Relaxed surfaces of BaSiAs2 (I-42d)

Miller indices refer to the conventional cell with roughly a = 7.3 Å, c = 8.1 Å. A slab's termination, or an adsorbate's site, needn't be the most stable one. Unless it was free, the lattice is the bulk crystal's, which may come from another functional.

A (110) slab (8 As, 4 Ba and 4 Si atoms), relaxed in r2SCAN:
16
Lattice="6.5746 0 0 -1.633 6.3686 0 0 0 24.6252" pbc="T T F"
As 5.968 2.093 7.698
Ba 2.528 2.941 8.247
Si 0.019 0.378 8.934
As 0.563 5.83 8.937
As 3.781 5.801 10.651
Ba 5.699 3.191 10.908
Si 1.512 6.342 11.055
As 2.168 2.081 11.455
As 1.352 5.265 13.17
Si 2.328 3.158 13.571
Ba 6.516 0.007 13.718
As 4.598 2.617 13.975
As 1.38 2.646 15.689
Si -0.798 3.563 15.692
Ba 1.711 6.125 16.378
As 5.152 5.278 16.927

A (110) slab with S added as an adsorbate (8 As, 4 Ba, 1 S and 4 Si atoms), relaxed in r2SCAN with the first 9 atoms held:
17
Lattice="6.5746 0 0 -1.633 6.3686 0 0 0 24.6252" pbc="T T F"
As 5.968 2.093 6.448
Ba 2.528 2.941 6.997
Si 0.019 0.378 7.684
As 0.563 5.83 7.687
As 3.781 5.801 9.401
Ba 5.699 3.191 9.658
Si 1.512 6.342 9.805
As 2.168 2.081 10.205
As 1.352 5.265 11.92
Si 2.331 3.157 12.316
Ba 4.854 6.289 12.436
As 4.608 2.642 12.688
As 1.383 2.62 14.414
Si -0.809 3.43 14.516
Ba 3.404 0.057 15.159
As 5.16 5.422 15.685
S 4.989 3.195 16.494

A (110) slab with S added as an adsorbate (8 As, 4 Ba, 1 S and 4 Si atoms), relaxed in r2SCAN with the first 9 atoms held:
17
Lattice="6.5746 0 0 -1.633 6.3686 0 0 0 24.6252" pbc="T T F"
As 5.968 2.093 6.448
Ba 2.528 2.941 6.997
Si 0.019 0.378 7.684
As 0.563 5.83 7.687
As 3.781 5.801 9.401
Ba 5.699 3.191 9.658
Si 1.512 6.342 9.805
As 2.168 2.081 10.205
As 1.352 5.265 11.92
Si 2.308 3.152 12.317
Ba 6.527 0.028 12.402
As 4.601 2.805 12.682
As 1.309 2.431 14.382
Si -0.797 3.538 14.512
Ba 2.281 5.339 15.363
As -1.005 5.661 15.636
S 4.829 3.523 16.445

A (110) slab with S added as an adsorbate (8 As, 4 Ba, 1 S and 4 Si atoms), relaxed in r2SCAN with the first 9 atoms held:
17
Lattice="6.5746 0 0 -1.633 6.3686 0 0 0 24.6252" pbc="T T F"
As 5.968 2.093 6.448
Ba 2.528 2.941 6.997
Si 0.019 0.378 7.684
As 0.563 5.83 7.687
As 3.781 5.801 9.401
Ba 5.699 3.191 9.658
Si 1.512 6.342 9.805
As 2.168 2.081 10.205
As 1.352 5.265 11.92
Si 2.328 3.162 12.302
Ba 4.844 6.323 12.49
As 4.62 2.684 12.652
As 1.456 2.544 14.433
Si -0.72 3.355 14.445
Ba 1.581 6.051 15.354
As 4.874 4.936 15.727
S -0.472 5.625 17.379

A (110) slab with S added as an adsorbate (8 As, 4 Ba, 1 S and 4 Si atoms), relaxed in r2SCAN with the first 9 atoms held:
17
Lattice="6.5746 0 0 -1.633 6.3686 0 0 0 24.6252" pbc="T T F"
As 5.968 2.093 6.448
Ba 2.528 2.941 6.997
Si 0.019 0.378 7.684
As 0.563 5.83 7.687
As 3.781 5.801 9.401
Ba 5.699 3.191 9.658
Si 1.512 6.342 9.805
As 2.168 2.081 10.205
As 1.352 5.265 11.92
Si 2.37 3.183 12.271
Ba 4.822 6.254 12.463
As 4.611 2.654 12.767
As 1.153 2.385 14.274
Si -0.895 3.642 14.534
Ba 1.831 6.159 15.446
As -1.308 5.422 15.717
S 2.449 2.832 15.98
